Relaxed structures from a DFT study of Al(CH3CH(CH2)CH3)2(Me-amd) adsorbed on Al/Rh-terminated RhAl(110)

They can include metastable forms and reference structures, such as a clean host or a free molecule. Learned potentials proposed many of the starting structures, and made any amorphous part.

A slab (Al57C12H27N2Rh56), relaxed in rev-vdW-DF2 with the first 56 atoms held:
154
Lattice="14.6469 0 0 -4.8823 12.0831 0 0 0 27.5" pbc="T T F"
Al 3.662 0 6
Al 10.985 0 6
Rh 1.221 0.863 6
Rh 8.544 0.863 6
Al 6.103 1.726 6
Al 13.426 1.726 6
Rh 3.662 2.589 6
Rh 10.985 2.589 6
Al 1.221 3.452 6
Al 8.544 3.452 6
Rh -1.221 4.315 6
Rh 6.103 4.315 6
Al 3.662 5.178 6
Al 10.985 5.178 6
Rh 1.221 6.042 6
Rh 8.544 6.042 6
Al -1.221 6.905 6
Al 6.103 6.905 6
Rh 3.662 7.768 6
Rh 10.985 7.768 6
Al 1.221 8.631 6
Al 8.544 8.631 6
Rh -1.221 9.494 6
Rh 6.103 9.494 6
Al -3.662 10.357 6
Al 3.662 10.357 6
Rh 1.221 11.22 6
Rh 8.544 11.22 6
Al 0 0 8.114
Al 7.323 0 8.114
Rh 4.882 0.863 8.114
Rh 12.206 0.863 8.114
Al 2.441 1.726 8.114
Al 9.765 1.726 8.114
Rh 0 2.589 8.114
Rh 7.323 2.589 8.114
Al 4.882 3.452 8.114
Al 12.206 3.452 8.114
Rh 2.441 4.315 8.114
Rh 9.765 4.315 8.114
Al 0 5.178 8.114
Al 7.323 5.178 8.114
Rh -2.441 6.042 8.114
Rh 4.882 6.042 8.114
Al 2.441 6.905 8.114
Al 9.765 6.905 8.114
Rh 0 7.768 8.114
Rh 7.323 7.768 8.114
Al -2.441 8.631 8.114
Al 4.882 8.631 8.114
Rh 2.441 9.494 8.114
Rh 9.765 9.494 8.114
Al 0 10.357 8.114
Al 7.323 10.357 8.114
Rh -2.441 11.22 8.114
Rh 4.882 11.22 8.114
Rh 8.562 0.835 10.198
Rh 1.218 0.864 10.18
Al 6.103 1.732 10.231
Al 13.428 1.729 10.239
Rh 3.662 2.584 10.182
Rh 10.989 2.585 10.177
Al 1.218 3.452 10.242
Al 8.552 3.455 10.229
Rh -1.222 4.315 10.181
Rh 6.104 4.315 10.168
Al 3.652 5.18 10.228
Al 10.988 5.18 10.239
Rh 1.218 6.045 10.187
Rh 8.55 6.037 10.171
Al -1.221 6.904 10.243
Al 6.098 6.913 10.23
Rh 3.657 7.783 10.202
Rh 10.986 7.771 10.181
Al 1.213 8.621 10.229
Al 8.551 8.636 10.228
Rh -1.22 9.49 10.18
Rh 6.075 9.508 10.224
Al -3.663 10.358 10.239
Rh 1.216 11.224 10.175
Rh 8.546 11.227 10.175
Al -1.229 12.081 10.233
Al 3.672 10.353 10.278
Al 6.1 12.075 10.271
Rh -0.005 2.59 12.249
Rh 7.333 2.6 12.226
Rh 2.437 4.318 12.246
Rh 9.771 4.322 12.247
Rh -2.442 6.045 12.244
Rh 4.879 6.022 12.215
Rh 7.354 7.76 12.206
Rh 9.772 9.501 12.25
Rh -2.442 11.217 12.239
Al 7.292 0.026 12.347
Rh 4.861 0.876 12.25
Rh 12.22 0.876 12.251
Rh 0.004 7.769 12.254
Rh 2.427 9.525 12.293
Al 7.357 10.366 12.331
Al 0.014 0.004 12.433
Al 2.416 1.738 12.414
Al 9.774 1.758 12.366
Al 4.877 3.461 12.392
Al 12.208 3.466 12.429
Al 0.003 5.17 12.412
Al 7.341 5.175 12.375
Al 2.449 6.916 12.418
Al 9.771 6.909 12.426
Al -2.45 8.633 12.422
Al -0.002 10.344 12.371
Rh 4.858 11.227 12.402
Al 4.855 8.603 12.621
H 5.141 0.572 14.216
N 5.354 8.653 14.544
Al 2.847 10.445 14.642
H 5.205 6.574 14.674
N 4.9 10.921 14.691
H 0.366 8.114 14.758
H 7.473 1.06 14.898
H 9.511 0.903 14.994
H 2.668 7.236 15.11
H 11.193 0.374 15.175
H 6.789 7.196 15.183
C 5.705 7.398 15.216
C 5.544 9.8 15.166
C 6.969 0.16 15.3
C 5.467 0.449 15.312
H -0.092 10.449 15.343
C 10.145 0.097 15.375
H 5.71 2.604 15.529
H 0.305 6.54 15.589
C 0.634 7.586 15.696
H -1.34 11.632 15.798
H 4.062 2.022 15.897
C -0.266 11.399 15.874
C 5.135 1.782 15.984
C 2.132 7.676 15.981
C 2.587 9.132 16.161
H 7.183 10.691 16.209
H 5.355 7.387 16.258
H 7.308 0.095 16.36
C 6.432 9.902 16.372
H 9.982 0.032 16.464
H 0.053 8.046 16.514
H 6.958 8.964 16.565
H 3.552 9.143 16.707
H 1.873 9.637 16.841
H -0.024 11.231 16.937
H 2.182 5.758 17.036
H 5.392 1.739 17.055
C 2.469 6.809 17.201
H 5.86 10.181 17.272
H 3.545 6.835 17.434
H 1.929 7.173 18.091

A slab (Al57C12H27N2Rh56), relaxed in rev-vdW-DF2 with the first 56 atoms held:
154
Lattice="14.6469 0 0 -4.8823 12.0831 0 0 0 27.5" pbc="T T F"
Al 3.662 0 6
Al 10.985 0 6
Rh 1.221 0.863 6
Rh 8.544 0.863 6
Al 6.103 1.726 6
Al 13.426 1.726 6
Rh 3.662 2.589 6
Rh 10.985 2.589 6
Al 1.221 3.452 6
Al 8.544 3.452 6
Rh -1.221 4.315 6
Rh 6.103 4.315 6
Al 3.662 5.178 6
Al 10.985 5.178 6
Rh 1.221 6.042 6
Rh 8.544 6.042 6
Al -1.221 6.905 6
Al 6.103 6.905 6
Rh 3.662 7.768 6
Rh 10.985 7.768 6
Al 1.221 8.631 6
Al 8.544 8.631 6
Rh -1.221 9.494 6
Rh 6.103 9.494 6
Al -3.662 10.357 6
Al 3.662 10.357 6
Rh 1.221 11.22 6
Rh 8.544 11.22 6
Al 0 0 8.114
Al 7.323 0 8.114
Rh 4.882 0.863 8.114
Rh 12.206 0.863 8.114
Al 2.441 1.726 8.114
Al 9.765 1.726 8.114
Rh 0 2.589 8.114
Rh 7.323 2.589 8.114
Al 4.882 3.452 8.114
Al 12.206 3.452 8.114
Rh 2.441 4.315 8.114
Rh 9.765 4.315 8.114
Al 0 5.178 8.114
Al 7.323 5.178 8.114
Rh -2.441 6.042 8.114
Rh 4.882 6.042 8.114
Al 2.441 6.905 8.114
Al 9.765 6.905 8.114
Rh 0 7.768 8.114
Rh 7.323 7.768 8.114
Al -2.441 8.631 8.114
Al 4.882 8.631 8.114
Rh 2.441 9.494 8.114
Rh 9.765 9.494 8.114
Al 0 10.357 8.114
Al 7.323 10.357 8.114
Rh -2.441 11.22 8.114
Rh 4.882 11.22 8.114
Al 3.663 0.001 10.238
Rh 1.22 0.864 10.181
Rh 8.539 0.869 10.173
Al 6.097 1.719 10.237
Al 13.425 1.724 10.239
Rh 3.659 2.59 10.18
Rh 10.966 2.622 10.193
Al 1.217 3.45 10.239
Rh -1.221 4.312 10.177
Rh 6.097 4.318 10.186
Al 3.656 5.176 10.242
Rh 1.22 6.039 10.181
Rh 8.564 6.03 10.195
Al -1.216 6.905 10.233
Al 6.097 6.898 10.229
Rh 3.669 7.757 10.188
Rh 10.98 7.758 10.199
Al 1.226 8.632 10.24
Al 8.559 8.631 10.234
Rh -1.214 9.495 10.178
Rh 6.109 9.487 10.171
Al -3.66 10.357 10.234
Al 3.666 10.356 10.238
Rh 1.222 11.219 10.181
Rh 8.544 11.221 10.177
Al 6.104 12.081 10.234
Al 8.543 3.462 10.26
Al 10.977 5.188 10.274
Rh 4.877 0.853 12.249
Rh 12.208 0.856 12.237
Rh 0.003 2.584 12.25
Rh 7.304 2.579 12.239
Rh 2.434 4.31 12.245
Rh -2.411 6.045 12.236
Rh 0.011 7.772 12.246
Rh 2.455 9.489 12.244
Rh 9.766 9.494 12.233
Rh -2.436 11.222 12.24
Rh 4.882 11.218 12.239
Al 9.773 1.694 12.339
Al 7.327 5.2 12.346
Rh 4.882 6.041 12.266
Rh 7.333 7.766 12.257
Al 2.439 1.72 12.425
Al 4.872 3.43 12.391
Al 12.228 3.438 12.387
Rh 9.771 4.309 12.39
Al 0.005 5.176 12.419
Al 2.434 6.912 12.399
Al -2.422 8.638 12.356
Al 4.911 8.645 12.418
Al 7.316 10.345 12.42
Al 0.012 10.354 12.428
Al 2.437 12.07 12.422
Al 9.761 12.077 12.416
Al 9.754 6.9 12.665
H 5.008 5.965 14.311
N 9.663 4.467 14.55
N 9.774 6.797 14.704
Al 7.701 7.529 14.746
H 10.553 8.749 14.701
H 8.594 2.678 14.76
H 10.338 2.536 15.093
H 6.921 9.875 15.117
C 9.454 3.183 15.229
C 9.829 5.535 15.287
H -2.955 7.524 15.314
C 10.634 7.837 15.318
H 7.116 5.058 15.393
C 5.178 5.992 15.443
H 4.852 8.159 15.501
H 8.624 9.861 15.515
H 5.026 3.818 15.575
H 3.462 4.663 15.727
C 6.691 6.043 15.671
H 3.375 7.193 15.722
C 7.681 9.308 15.697
C 4.533 4.716 15.984
C 4.452 7.234 15.95
H 9.244 3.278 16.302
H 10.324 8.11 16.335
C 10.033 5.426 16.781
H 6.867 6.149 16.763
H 6.259 11.325 16.947
H 10.785 4.662 17.018
H 4.563 7.32 17.044
H 4.628 4.677 17.082
H 10.361 6.373 17.215
C 7.298 9.418 17.184
H 9.092 5.141 17.278
H 6.352 8.869 17.339
H 7.963 11.478 17.432
C 7.047 10.881 17.575
H 8.497 7.729 17.884
H 9.314 9.313 18.005
C 8.345 8.796 18.109
H 6.741 10.974 18.629
H 8.042 8.873 19.165

A slab (Al57C12H27N2Rh56), relaxed in rev-vdW-DF2 with the first 56 atoms held:
154
Lattice="14.6469 0 0 -4.8823 12.0831 0 0 0 27.5" pbc="T T F"
Al 3.662 0 6
Al 10.985 0 6
Rh 1.221 0.863 6
Rh 8.544 0.863 6
Al 6.103 1.726 6
Al 13.426 1.726 6
Rh 3.662 2.589 6
Rh 10.985 2.589 6
Al 1.221 3.452 6
Al 8.544 3.452 6
Rh -1.221 4.315 6
Rh 6.103 4.315 6
Al 3.662 5.178 6
Al 10.985 5.178 6
Rh 1.221 6.042 6
Rh 8.544 6.042 6
Al -1.221 6.905 6
Al 6.103 6.905 6
Rh 3.662 7.768 6
Rh 10.985 7.768 6
Al 1.221 8.631 6
Al 8.544 8.631 6
Rh -1.221 9.494 6
Rh 6.103 9.494 6
Al -3.662 10.357 6
Al 3.662 10.357 6
Rh 1.221 11.22 6
Rh 8.544 11.22 6
Al 0 0 8.114
Al 7.323 0 8.114
Rh 4.882 0.863 8.114
Rh 12.206 0.863 8.114
Al 2.441 1.726 8.114
Al 9.765 1.726 8.114
Rh 0 2.589 8.114
Rh 7.323 2.589 8.114
Al 4.882 3.452 8.114
Al 12.206 3.452 8.114
Rh 2.441 4.315 8.114
Rh 9.765 4.315 8.114
Al 0 5.178 8.114
Al 7.323 5.178 8.114
Rh -2.441 6.042 8.114
Rh 4.882 6.042 8.114
Al 2.441 6.905 8.114
Al 9.765 6.905 8.114
Rh 0 7.768 8.114
Rh 7.323 7.768 8.114
Al -2.441 8.631 8.114
Al 4.882 8.631 8.114
Rh 2.441 9.494 8.114
Rh 9.765 9.494 8.114
Al 0 10.357 8.114
Al 7.323 10.357 8.114
Rh -2.441 11.22 8.114
Rh 4.882 11.22 8.114
Al 3.664 0 10.238
Rh 1.227 0.856 10.181
Rh 8.542 0.869 10.174
Al 6.102 1.725 10.232
Al 13.432 1.716 10.236
Rh 3.66 2.588 10.178
Rh 10.978 2.594 10.184
Al 1.223 3.448 10.236
Rh -1.216 4.312 10.176
Rh 6.109 4.319 10.196
Al 3.66 5.177 10.232
Al 10.975 5.185 10.229
Rh 1.221 6.042 10.179
Rh 8.541 6.037 10.234
Al -1.207 6.913 10.225
Al 6.093 6.897 10.23
Rh 3.66 7.77 10.176
Rh 10.976 7.761 10.207
Al 1.224 8.635 10.236
Al 8.555 8.632 10.235
Rh -1.218 9.497 10.181
Rh 6.103 9.494 10.162
Al 3.663 10.363 10.232
Rh 1.221 11.221 10.179
Rh 8.554 11.206 10.19
Al 6.102 12.08 10.234
Al 8.546 3.464 10.26
Al -3.662 10.35 10.251
Rh 12.215 0.83 12.241
Rh 4.884 0.858 12.244
Rh 0.02 2.576 12.245
Rh 7.316 2.584 12.233
Rh 2.44 4.313 12.242
Rh -2.398 6.037 12.2
Rh 4.864 6.045 12.236
Rh 0.016 7.78 12.245
Rh 2.453 9.495 12.237
Rh -2.43 11.222 12.25
Rh 4.876 11.227 12.235
Rh 9.87 4.252 12.283
Rh 7.286 7.781 12.26
Rh 9.761 9.456 12.284
Al 2.457 1.725 12.43
Al 9.77 1.7 12.416
Al 4.869 3.443 12.375
Al 12.262 3.389 12.353
Al 0.022 5.172 12.402
Al 2.436 6.909 12.4
Al -2.428 8.639 12.365
Al 4.893 8.648 12.395
Al 7.295 10.333 12.406
Al 0.018 10.363 12.43
Al -4.878 12.072 12.398
Al 2.439 12.08 12.418
Al 7.288 5.193 12.562
Al 9.664 6.872 12.558
N 9.864 5.646 14.256
H 11.868 6.339 14.278
H 9.544 9.312 14.408
N 7.604 5.182 14.64
Al 7.087 7.375 14.721
H 4.303 8.95 14.786
C 11.192 5.703 14.896
H 5.624 4.583 14.982
H 11.661 4.715 15.005
C 8.912 5.014 14.974
H 4.698 6.454 15.031
H 6.805 3.276 15.188
H 7.651 10.718 15.25
C 6.625 4.35 15.367
H 2.518 7.376 15.524
C 9.355 9.365 15.534
H 9.207 11.545 15.469
C 5.284 7.196 15.613
C 4.408 8.447 15.778
H -3.331 10.282 15.826
C 8.613 10.673 15.789
H 11.134 6.19 15.884
C 8.522 8.143 15.939
H -3.319 8.508 15.935
H 10.255 3.689 16.022
C 9.303 4.208 16.179
H 9.206 7.314 16.199
C 2.987 8.087 16.224
C 10.742 9.409 16.178
H 2.341 8.978 16.281
H 8.545 3.463 16.436
H 6.628 4.56 16.448
H 6.004 9.825 16.367
H 5.424 6.741 16.617
C 5.023 9.48 16.722
H 4.372 10.363 16.821
H 7.984 8.378 16.879
H 8.395 10.784 16.865
H 9.428 4.879 17.048
H 3.009 7.61 17.218
H 10.657 9.47 17.276
H 5.163 9.048 17.728

A slab (Al57C12H27N2Rh56), relaxed in rev-vdW-DF2 with the first 56 atoms held:
154
Lattice="14.6469 0 0 -4.8823 12.0831 0 0 0 27.5" pbc="T T F"
Al 3.662 0 6
Al 10.985 0 6
Rh 1.221 0.863 6
Rh 8.544 0.863 6
Al 6.103 1.726 6
Al 13.426 1.726 6
Rh 3.662 2.589 6
Rh 10.985 2.589 6
Al 1.221 3.452 6
Al 8.544 3.452 6
Rh -1.221 4.315 6
Rh 6.103 4.315 6
Al 3.662 5.178 6
Al 10.985 5.178 6
Rh 1.221 6.042 6
Rh 8.544 6.042 6
Al -1.221 6.905 6
Al 6.103 6.905 6
Rh 3.662 7.768 6
Rh 10.985 7.768 6
Al 1.221 8.631 6
Al 8.544 8.631 6
Rh -1.221 9.494 6
Rh 6.103 9.494 6
Al -3.662 10.357 6
Al 3.662 10.357 6
Rh 1.221 11.22 6
Rh 8.544 11.22 6
Al 0 0 8.114
Al 7.323 0 8.114
Rh 4.882 0.863 8.114
Rh 12.206 0.863 8.114
Al 2.441 1.726 8.114
Al 9.765 1.726 8.114
Rh 0 2.589 8.114
Rh 7.323 2.589 8.114
Al 4.882 3.452 8.114
Al 12.206 3.452 8.114
Rh 2.441 4.315 8.114
Rh 9.765 4.315 8.114
Al 0 5.178 8.114
Al 7.323 5.178 8.114
Rh -2.441 6.042 8.114
Rh 4.882 6.042 8.114
Al 2.441 6.905 8.114
Al 9.765 6.905 8.114
Rh 0 7.768 8.114
Rh 7.323 7.768 8.114
Al -2.441 8.631 8.114
Al 4.882 8.631 8.114
Rh 2.441 9.494 8.114
Rh 9.765 9.494 8.114
Al 0 10.357 8.114
Al 7.323 10.357 8.114
Rh -2.441 11.22 8.114
Rh 4.882 11.22 8.114
Al 10.994 0.003 10.232
Rh 1.222 0.862 10.184
Rh 8.526 0.891 10.196
Al 13.428 1.727 10.241
Rh 3.673 2.579 10.205
Rh 10.983 2.594 10.179
Al 1.217 3.442 10.228
Rh -1.221 4.313 10.178
Rh 6.106 4.286 10.226
Al 3.665 5.168 10.234
Al 10.991 5.181 10.239
Rh 1.215 6.04 10.171
Rh 8.553 6.044 10.173
Al -1.225 6.9 10.238
Al 6.112 6.908 10.226
Rh 3.653 7.778 10.176
Rh 10.987 7.769 10.18
Al 1.212 8.627 10.232
Al 8.55 8.636 10.24
Rh -1.223 9.491 10.176
Rh 6.11 9.492 10.177
Al -3.663 10.358 10.239
Al 3.67 10.357 10.231
Rh 1.222 11.213 10.177
Rh 8.546 11.223 10.181
Al -1.231 12.079 10.227
Al 6.102 1.738 10.278
Al 8.535 3.453 10.271
Rh 12.214 0.863 12.246
Rh 0.002 2.587 12.245
Rh 2.416 4.308 12.219
Rh -2.441 6.04 12.248
Rh 4.885 6.074 12.209
Rh -0.009 7.763 12.239
Rh 7.339 7.778 12.248
Rh 9.771 9.501 12.245
Rh -2.439 11.222 12.242
Rh 4.901 11.225 12.226
Rh 4.912 0.842 12.289
Rh 9.783 4.326 12.25
Al 7.347 5.212 12.324
Rh 2.447 9.475 12.252
Al 2.463 12.049 12.331
Al 0.005 0.006 12.43
Al 2.445 1.714 12.429
Al 9.8 1.725 12.369
Rh 7.324 2.568 12.401
Al 12.224 3.451 12.431
Al -0.016 5.173 12.423
Al 2.429 6.89 12.357
Al 9.78 6.922 12.429
Al -2.444 8.626 12.425
Al 4.908 8.635 12.393
Al -0.025 10.354 12.377
Al 7.338 10.364 12.435
Al 4.84 3.441 12.641
H 2.281 9.898 14.209
Al 5.983 0.972 14.646
N 5.082 3.934 14.559
N 7.057 2.734 14.736
H 3.079 4.497 14.722
H 8.918 1.794 15.027
H 3.503 11.911 15.022
H 8.994 3.564 15.124
H 4.205 5.805 15.14
C 6.247 3.767 15.156
C 4.037 4.718 15.226
C 2.257 10.199 15.318
H 3.694 0.207 15.38
C 8.386 2.682 15.383
H 0.065 10.252 15.375
C 2.472 11.714 15.372
H 4.374 9.711 15.521
H 3.755 1.938 15.615
H 0.771 8.648 15.676
C 4.329 1.011 15.797
H 7.654 5.187 15.875
H 3.276 8.34 15.851
C 0.909 9.727 15.851
C 3.407 9.429 15.968
C 6.726 4.704 16.226
H 3.944 4.439 16.287
H 5.994 5.491 16.429
H 2.471 12.014 16.445
H 8.301 2.605 16.481
H 0.843 9.907 16.937
H 3.453 9.655 17.047
H 6.965 4.185 17.164
C 4.477 0.792 17.313
H -2.365 11.937 17.534
H 0.127 11.922 17.48
H 6.319 1.943 17.575
H 2.526 1.603 17.846
H 4.822 2.878 17.838
C 3.101 0.672 17.981
C 5.297 1.894 17.986
H 3.189 0.481 19.063
H 5.384 1.728 19.071
